Relaxed structures: Im-3m Ta(110) on Fm-3m Pd(110)

4 cells of Ta(110) on 3 of Pd(110), with [1-10] along [1-1-2]; the film is strained by +2.5% and +2.5% in the plane and −2.7% along its normal. The learned potential PET-MAD placed the film on the substrate, for up to three pairs of terminations. DFT then relaxed up to 6 Å on each side of the interface, with the rest of the substrate held and the rest of the film rigid, and the same atoms of each slab alone.

The interface (Pd27Ta20), relaxed in r2SCAN+rVV10:
47
Lattice="2.7557 3.8972 0 -5.5115 3.8972 0 0 0 35.84" pbc="T T F"
Pd -5.504 3.897 7.045
Pd -2.748 3.897 7.045
Pd 0.008 3.897 7.045
Pd -1.371 1.949 8.315
Pd -4.127 5.847 8.315
Pd -1.371 5.847 8.315
Pd -5.505 3.899 9.727
Pd -2.749 3.899 9.727
Pd 0.006 3.899 9.727
Pd -1.377 1.95 11.099
Pd 1.379 1.949 11.099
Pd -1.377 5.847 11.099
Pd 0 0 12.447
Pd -2.756 3.897 12.447
Pd 0 3.897 12.447
Pd -1.376 1.948 13.848
Pd -4.135 5.841 13.836
Pd -1.374 5.849 13.836
Pd -2.746 3.909 15.206
Pd 0.004 3.896 15.197
Pd -2.759 7.78 15.207
Pd -1.373 1.947 16.642
Pd 1.347 1.933 16.614
Pd -1.338 5.856 16.613
Pd 0.004 3.897 17.91
Pd -2.766 3.962 17.927
Pd -2.736 7.723 17.927
Ta -4.109 5.444 19.738
Ta -1.391 6.221 19.733
Ta -1.401 3.335 19.988
Ta 1.41 4.432 19.992
Ta 0.04 2.403 22.123
Ta -2.783 4.396 22.106
Ta -0.034 5.361 22.124
Ta -2.72 7.263 22.107
Ta -1.375 3.393 24.37
Ta 1.381 4.368 24.37
Ta -4.13 5.342 24.37
Ta -1.375 6.316 24.37
Ta 0.007 2.424 26.681
Ta -2.749 4.373 26.681
Ta 0.007 5.347 26.681
Ta -2.749 7.296 26.681
Ta -1.368 3.403 28.82
Ta 1.387 4.378 28.82
Ta -4.124 5.352 28.82
Ta -1.368 6.326 28.82

The strained slab of Im-3m Ta(110) alone (Ta20), relaxed in r2SCAN+rVV10:
20
Lattice="2.7557 3.8972 0 -5.5115 3.8972 0 0 0 22.4" pbc="T T F"
Ta -1.371 3.386 6.779
Ta 1.383 4.359 6.778
Ta -4.127 5.334 6.779
Ta -1.372 6.308 6.778
Ta 0.005 2.41 8.936
Ta -2.75 4.359 8.937
Ta 0.006 5.333 8.936
Ta -2.75 7.281 8.936
Ta -1.375 3.38 11.202
Ta 1.381 4.354 11.202
Ta -4.131 5.328 11.202
Ta -1.375 6.303 11.202
Ta 0.006 2.41 13.513
Ta -2.75 4.359 13.513
Ta 0.006 5.333 13.513
Ta -2.75 7.282 13.513
Ta -1.369 3.39 15.651
Ta 1.387 4.364 15.651
Ta -4.125 5.338 15.651
Ta -1.369 6.313 15.651
